Relaxed surfaces of NdNi2Sb2 (P4/nmm)

Miller indices refer to the conventional cell with roughly a = 4.4 Å, c = 9.8 Å. A slab's termination, or an adsorbate's site, needn't be the most stable one. Unless it was free, the lattice is the bulk crystal's, which may come from another functional.

A (101) slab (4 Nd, 8 Ni and 8 Sb atoms), relaxed in RPBE:
20
Lattice="4.5131 0 0 0 11.1184 0 0 0 23.6655" pbc="T T F"
Nd 3.385 5.662 8.256
Sb 3.385 2.433 8.57
Sb 3.385 9.143 9.002
Ni 1.128 3.582 9.248
Ni 1.128 7.869 9.154
Ni 3.385 0.331 10.256
Sb 1.128 5.737 10.527
Ni 3.385 7.106 10.584
Sb 1.128 1.462 10.718
Nd 1.128 9.364 11.705
Nd 3.385 3.713 11.96
Sb 3.385 0.497 12.947
Ni 1.128 5.971 13.082
Sb 3.385 7.34 13.139
Ni 1.128 1.627 13.409
Ni 3.385 9.495 14.418
Ni 3.385 5.208 14.511
Sb 1.128 3.934 14.664
Sb 1.128 10.644 15.096
Nd 1.128 7.415 15.409

A (101) slab with C added as an adsorbate (1 C, 8 Nd, 16 Ni and 16 Sb atoms), relaxed in RPBE with the first 22 atoms held:
41
Lattice="9.0263 0 0 0 11.1184 0 0 0 23.6655" pbc="T T F"
Nd 3.385 5.662 7.006
Nd 7.898 5.662 7.006
Sb 3.385 2.433 7.32
Sb 7.898 2.433 7.32
Sb 3.385 9.143 7.752
Sb 7.898 9.143 7.752
Ni 1.128 7.869 7.904
Ni 5.641 7.869 7.904
Ni 1.128 3.582 7.998
Ni 5.641 3.582 7.998
Ni 3.385 0.331 9.006
Ni 7.898 0.331 9.006
Sb 1.128 5.737 9.277
Sb 5.641 5.737 9.277
Ni 3.385 7.106 9.334
Ni 7.898 7.106 9.334
Sb 1.128 1.462 9.468
Sb 5.641 1.462 9.468
Nd 1.128 9.364 10.455
Nd 5.641 9.364 10.455
Nd 3.385 3.713 10.71
Nd 7.898 3.713 10.71
Sb 7.898 0.568 11.689
Sb 3.385 0.396 11.783
Ni 1.108 6 11.812
Ni 5.662 6 11.812
Sb 3.385 7.338 11.827
Sb 7.898 7.383 11.887
Ni 1.165 1.639 12.147
Ni 5.605 1.639 12.147
Ni 7.898 9.587 13.082
Ni 7.898 5.178 13.183
Sb 1.204 3.974 13.373
Sb 5.566 3.974 13.373
Ni 3.385 9.336 13.407
Ni 3.385 5.504 13.513
Sb 1.11 10.668 13.851
Sb 5.659 10.668 13.851
C 3.385 7.487 14.16
Nd 1.033 7.368 14.304
Nd 5.737 7.368 14.304

A (101) slab (8 Nd, 16 Ni and 16 Sb atoms), relaxed in RPBE with the first 22 atoms held:
40
Lattice="9.0263 0 0 0 11.1184 0 0 0 23.6655" pbc="T T F"
Nd 3.385 5.662 7.006
Nd 7.898 5.662 7.006
Sb 3.385 2.433 7.32
Sb 7.898 2.433 7.32
Sb 3.385 9.143 7.752
Sb 7.898 9.143 7.752
Ni 1.128 7.869 7.904
Ni 5.641 7.869 7.904
Ni 1.128 3.582 7.998
Ni 5.641 3.582 7.998
Ni 3.385 0.331 9.006
Ni 7.898 0.331 9.006
Sb 1.128 5.737 9.277
Sb 5.641 5.737 9.277
Ni 3.385 7.106 9.334
Ni 7.898 7.106 9.334
Sb 1.128 1.462 9.468
Sb 5.641 1.462 9.468
Nd 1.128 9.364 10.455
Nd 5.641 9.364 10.455
Nd 3.385 3.713 10.71
Nd 7.898 3.713 10.71
Sb 3.385 0.504 11.697
Sb 7.898 0.503 11.698
Ni 1.129 5.97 11.835
Ni 5.641 5.97 11.835
Sb 3.385 7.35 11.89
Sb 7.898 7.35 11.89
Ni 1.128 1.63 12.158
Ni 5.642 1.63 12.158
Ni 3.385 9.502 13.165
Ni 7.898 9.502 13.165
Ni 3.385 5.216 13.251
Ni 7.898 5.215 13.251
Sb 1.128 3.935 13.419
Sb 5.641 3.935 13.419
Sb 1.128 10.658 13.851
Sb 5.641 10.658 13.851
Nd 1.129 7.429 14.158
Nd 5.641 7.429 14.158
